Relaxed structures from a DFT study of these cases:
- tricarbonyl(trimethylenemethane)ruthenium adsorbed on a full inhibitor layer of ethanol (bound by EtOH → C2H5O* + ½ H2; 4.2 per nm²) on bare Pt(111)
- the reaction [C2H5O]* + Ru(tmm)(CO)3 → [C2H5O]Ru(tmm)(CO)2* + CO (Ru(tmm)(CO)3 = tricarbonyl(trimethylenemethane)ruthenium) at a full inhibitor layer of ethanol (bound by EtOH → C2H5O* + ½ H2; 4.2 per nm²) on bare Pt(111)
- the reaction Ru(tmm)(CO)3 → Ru(tmm)(CO)2* + CO* (Ru(tmm)(CO)3 = tricarbonyl(trimethylenemethane)ruthenium) at a full inhibitor layer of ethanol (bound by EtOH → C2H5O* + ½ H2; 4.2 per nm²) on bare Pt(111)
- the reaction Ru(tmm)(CO)3 → C7H5O3Ru* + H* (by C-H scission; Ru(tmm)(CO)3 = tricarbonyl(trimethylenemethane)ruthenium) at a full inhibitor layer of ethanol (bound by EtOH → C2H5O* + ½ H2; 4.2 per nm²) on bare Pt(111)
- tricarbonyl(trimethylenemethane)ruthenium adsorbed on a full inhibitor layer of ethanol (bound by EtOH → C2H5O* + ½ H2; 4.2 per nm²), less one molecule per cell, on bare Pt(111)
- the reaction Ru(tmm)(CO)3 → Ru(tmm)(CO)2* + CO* (Ru(tmm)(CO)3 = tricarbonyl(trimethylenemethane)ruthenium) at a full inhibitor layer of ethanol (bound by EtOH → C2H5O* + ½ H2; 4.2 per nm²), less one molecule per cell, on bare Pt(111)
- the reaction Ru(tmm)(CO)3 → C7H5O3Ru* + H* (by C-H scission; Ru(tmm)(CO)3 = tricarbonyl(trimethylenemethane)ruthenium) at a full inhibitor layer of ethanol (bound by EtOH → C2H5O* + ½ H2; 4.2 per nm²), less one molecule per cell, on bare Pt(111)
- the reaction [C2H5O]* + Ru(tmm)(CO)3 → [C2H5O]Ru(tmm)(CO)2* + CO (Ru(tmm)(CO)3 = tricarbonyl(trimethylenemethane)ruthenium) at a full inhibitor layer of ethanol (bound by EtOH → C2H5O* + ½ H2; 4.2 per nm²), less one molecule per cell, on bare Pt(111)

They can include metastable forms and reference structures, such as a clean host or a free molecule. Learned potentials proposed many of the starting structures, and made any amorphous part.

A slab (C19H36O9Pt100Ru), relaxed in r2SCAN+rVV10 with the first 50 atoms held:
165
Lattice="13.878 0 0 -6.939 12.0187 0 0 0 27.5" pbc="T T F"
Pt 0 1.602 6
Pt 2.776 1.602 6
Pt 5.551 1.602 6
Pt 8.327 1.602 6
Pt 11.102 1.602 6
Pt -1.388 4.006 6
Pt 1.388 4.006 6
Pt 4.163 4.006 6
Pt 6.939 4.006 6
Pt 9.715 4.006 6
Pt -2.776 6.41 6
Pt 0 6.41 6
Pt 2.776 6.41 6
Pt 5.551 6.41 6
Pt 8.327 6.41 6
Pt -4.163 8.814 6
Pt -1.388 8.814 6
Pt 1.388 8.814 6
Pt 4.163 8.814 6
Pt 6.939 8.814 6
Pt -5.551 11.217 6
Pt -2.776 11.217 6
Pt 0 11.217 6
Pt 2.776 11.217 6
Pt 5.551 11.217 6
Pt 1.388 0.801 8.266
Pt 4.163 0.801 8.266
Pt 6.939 0.801 8.266
Pt 9.715 0.801 8.266
Pt 12.49 0.801 8.266
Pt 0 3.205 8.266
Pt 2.776 3.205 8.266
Pt 5.551 3.205 8.266
Pt 8.327 3.205 8.266
Pt 11.102 3.205 8.266
Pt -1.388 5.609 8.266
Pt 1.388 5.609 8.266
Pt 4.163 5.609 8.266
Pt 6.939 5.609 8.266
Pt 9.715 5.609 8.266
Pt -2.776 8.012 8.266
Pt 0 8.012 8.266
Pt 2.776 8.012 8.266
Pt 5.551 8.012 8.266
Pt 8.327 8.012 8.266
Pt -4.163 10.416 8.266
Pt -1.388 10.416 8.266
Pt 1.388 10.416 8.266
Pt 4.163 10.416 8.266
Pt 6.939 10.416 8.266
Pt -0.002 0.024 10.538
Pt 2.768 -0.001 10.495
Pt 5.552 0.016 10.532
Pt -1.347 2.398 10.523
Pt 1.398 2.407 10.53
Pt 4.183 2.387 10.547
Pt 6.922 2.381 10.534
Pt 9.721 2.418 10.517
Pt 0.017 4.819 10.495
Pt 2.802 4.825 10.534
Pt 5.57 4.791 10.485
Pt 8.346 4.783 10.534
Pt 11.101 4.787 10.51
Pt -4.162 7.212 10.486
Pt -1.374 7.229 10.522
Pt 1.414 7.211 10.529
Pt 4.16 7.214 10.517
Pt 6.95 7.231 10.52
Pt -2.763 9.616 10.519
Pt -0.023 9.602 10.529
Pt 8.293 9.626 10.519
Pt 1.402 12.008 10.525
Pt 4.158 12.007 10.522
Pt 2.789 9.641 10.575
Pt 5.548 9.594 10.581
Pt 11.143 1.639 12.726
Pt -2.769 6.4 12.733
Pt 5.601 6.36 12.724
Pt -4.19 8.815 12.731
Pt 2.786 1.612 12.783
Pt 8.33 1.631 12.754
Pt -1.352 4.032 12.762
Pt 1.436 4.026 12.775
Pt 4.19 3.989 12.786
Pt 6.96 3.994 12.788
Pt 0.002 6.407 12.782
Pt 8.352 6.395 12.764
Pt 1.349 8.811 12.761
Pt -5.536 11.231 12.794
Pt -2.804 11.219 12.768
Pt -0.016 11.192 12.755
Pt 5.583 11.247 12.783
Pt 2.802 6.429 12.944
Pt 4.191 8.805 12.851
Pt 0.03 1.648 13.011
Pt 5.57 1.565 13.044
Pt 9.753 4.007 13.018
Pt -1.434 8.794 13.038
Pt 6.955 8.82 13.019
Pt 2.789 11.243 12.971
H 8.794 0.367 14.934
C 3.024 6.903 14.94
H 6.734 6.754 15.016
O 3.875 8.043 15.04
H -2.999 8.242 14.977
C -1.995 8.683 15.034
C 2.802 11.719 14.98
H 12.514 0.334 15.089
C 5.719 1.437 15.091
C 0.043 1.64 15.083
C 10.024 4.107 15.094
C 7.115 8.666 15.073
H 1.106 9.619 15.111
H -2.857 10.398 15.087
H 10.529 0.41 15.207
H 10.943 4.704 15.156
H 2.026 7.242 15.23
H 4.802 7.745 15.25
H 8.193 8.526 15.219
H 0.83 0.904 15.295
H 6.447 2.207 15.357
H 11.092 2.506 15.405
H 1.302 3.334 15.429
H 8.777 5.81 15.407
H -1.176 11.428 15.435
O 6.353 0.201 15.494
H -0.425 3.707 15.499
H 4.478 5.386 15.468
H -1.216 6.779 15.548
H 3.684 0.863 15.562
O 12.679 1.17 15.564
H 3.993 2.599 15.584
O 10.209 2.847 15.643
H 7.931 4.26 15.612
O 6.434 7.51 15.558
O -2.135 9.982 15.605
H 5.55 10.049 15.619
H 7.192 10.731 15.604
C 4.419 1.625 15.834
C 0.33 2.956 15.751
C 8.873 4.789 15.783
H 2.795 4.948 15.769
C 3.512 5.768 15.806
H -0.069 8.081 15.834
C 6.6 9.848 15.849
C -1.118 7.813 15.889
C 1.575 9.853 16.067
C 2.674 10.725 16.076
H 0.339 2.815 16.839
H 3.608 6.109 16.845
Ru 1.136 11.941 16.782
H 4.602 1.578 16.916
H 9.068 4.824 16.86
H -1.449 7.879 16.932
H 1.462 9.139 16.874
H 6.685 9.65 16.924
C 3.12 11.204 17.35
H 3.888 11.969 17.377
C -4.347 8.196 17.473
C 8.165 1.663 17.552
O 8.27 2.633 18.149
O -4.753 9.021 18.124
H 3.092 10.533 18.202
C 0.337 11.286 18.297
O -0.13 10.838 19.246

A slab (C18H36O8Pt100Ru), relaxed in r2SCAN+rVV10 with the first 50 atoms held:
163
Lattice="13.878 0 0 -6.939 12.0187 0 0 0 27.5" pbc="T T F"
Pt 0 1.602 6
Pt 2.776 1.602 6
Pt 5.551 1.602 6
Pt 8.327 1.602 6
Pt 11.102 1.602 6
Pt -1.388 4.006 6
Pt 1.388 4.006 6
Pt 4.163 4.006 6
Pt 6.939 4.006 6
Pt 9.715 4.006 6
Pt -2.776 6.41 6
Pt 0 6.41 6
Pt 2.776 6.41 6
Pt 5.551 6.41 6
Pt 8.327 6.41 6
Pt -4.163 8.814 6
Pt -1.388 8.814 6
Pt 1.388 8.814 6
Pt 4.163 8.814 6
Pt 6.939 8.814 6
Pt -5.551 11.217 6
Pt -2.776 11.217 6
Pt 0 11.217 6
Pt 2.776 11.217 6
Pt 5.551 11.217 6
Pt 1.388 0.801 8.266
Pt 4.163 0.801 8.266
Pt 6.939 0.801 8.266
Pt 9.715 0.801 8.266
Pt 12.49 0.801 8.266
Pt 0 3.205 8.266
Pt 2.776 3.205 8.266
Pt 5.551 3.205 8.266
Pt 8.327 3.205 8.266
Pt 11.102 3.205 8.266
Pt -1.388 5.609 8.266
Pt 1.388 5.609 8.266
Pt 4.163 5.609 8.266
Pt 6.939 5.609 8.266
Pt 9.715 5.609 8.266
Pt -2.776 8.012 8.266
Pt 0 8.012 8.266
Pt 2.776 8.012 8.266
Pt 5.551 8.012 8.266
Pt 8.327 8.012 8.266
Pt -4.163 10.416 8.266
Pt -1.388 10.416 8.266
Pt 1.388 10.416 8.266
Pt 4.163 10.416 8.266
Pt 6.939 10.416 8.266
Pt -0.003 0.023 10.539
Pt 2.766 0 10.495
Pt 5.552 0.016 10.531
Pt -1.348 2.397 10.523
Pt 1.397 2.408 10.53
Pt 4.182 2.387 10.547
Pt 6.922 2.381 10.533
Pt 9.721 2.417 10.518
Pt 0.017 4.819 10.495
Pt 2.802 4.826 10.534
Pt 5.57 4.791 10.485
Pt 8.346 4.783 10.533
Pt 11.101 4.787 10.51
Pt -4.162 7.212 10.486
Pt -1.374 7.229 10.523
Pt 1.414 7.211 10.529
Pt 4.16 7.213 10.517
Pt 6.949 7.231 10.52
Pt -2.763 9.616 10.518
Pt -0.023 9.602 10.529
Pt 8.292 9.626 10.519
Pt 1.403 12.007 10.524
Pt 4.159 12.005 10.524
Pt 2.789 9.64 10.575
Pt 5.548 9.592 10.584
Pt 11.142 1.636 12.727
Pt -2.769 6.399 12.733
Pt 5.601 6.36 12.724
Pt -4.19 8.816 12.728
Pt 2.785 1.613 12.783
Pt 8.331 1.63 12.754
Pt -1.352 4.031 12.761
Pt 1.435 4.026 12.775
Pt 4.19 3.99 12.787
Pt 6.96 3.994 12.788
Pt 0.001 6.407 12.782
Pt 8.352 6.393 12.762
Pt 1.347 8.811 12.76
Pt -5.537 11.231 12.794
Pt -2.805 11.222 12.766
Pt -0.017 11.194 12.753
Pt 5.585 11.245 12.787
Pt 2.802 6.43 12.945
Pt 4.194 8.805 12.853
Pt 0.029 1.648 13.01
Pt 5.57 1.568 13.043
Pt 9.753 4.006 13.017
Pt -1.437 8.794 13.04
Pt 6.959 8.818 13.026
Pt 2.789 11.24 12.972
H 8.803 0.362 14.939
C 3.023 6.912 14.938
H 6.711 6.743 15.013
O 3.875 8.053 15.034
H -3.021 8.284 14.978
C -2.007 8.702 15.035
C 2.801 11.703 14.985
H 12.529 0.318 15.085
C 5.723 1.451 15.09
C 0.043 1.64 15.082
C 10.03 4.099 15.091
C 7.13 8.647 15.079
H 1.063 9.631 15.109
H -2.846 10.426 15.092
H 10.538 0.38 15.219
H 10.955 4.687 15.152
H 2.026 7.255 15.227
H 4.803 7.755 15.248
H 8.204 8.484 15.226
H 0.839 0.914 15.294
H 6.45 2.224 15.351
H 11.084 2.489 15.399
H 1.278 3.352 15.425
H 8.791 5.81 15.405
H -1.164 11.444 15.433
O 6.361 0.219 15.496
H -0.454 3.699 15.497
H 4.474 5.394 15.47
H 3.692 0.87 15.571
O 12.685 1.155 15.563
H 3.992 2.608 15.581
O 10.206 2.837 15.639
H 7.942 4.267 15.623
H -1.285 6.78 15.564
O 6.424 7.503 15.556
O -2.121 10.004 15.6
H 7.233 10.714 15.599
C 0.312 2.96 15.749
H 5.59 10.041 15.665
C 4.424 1.638 15.836
C 8.887 4.791 15.786
H 2.79 4.963 15.776
C 3.509 5.781 15.809
H -0.092 8.043 15.821
C -1.15 7.813 15.893
C 6.645 9.835 15.865
C 1.541 9.851 16.063
C 2.655 10.705 16.075
H 0.325 2.819 16.837
H 3.608 6.126 16.845
Ru 1.136 11.943 16.788
H 4.611 1.598 16.917
H 9.087 4.825 16.863
H -1.465 7.905 16.939
H 1.416 9.137 16.868
H 6.763 9.638 16.937
C 3.109 11.168 17.352
H 3.89 11.919 17.384
C 8.189 1.661 17.563
O 8.303 2.629 18.163
H 3.069 10.493 18.199
C 0.329 11.296 18.302
O -0.149 10.856 19.249
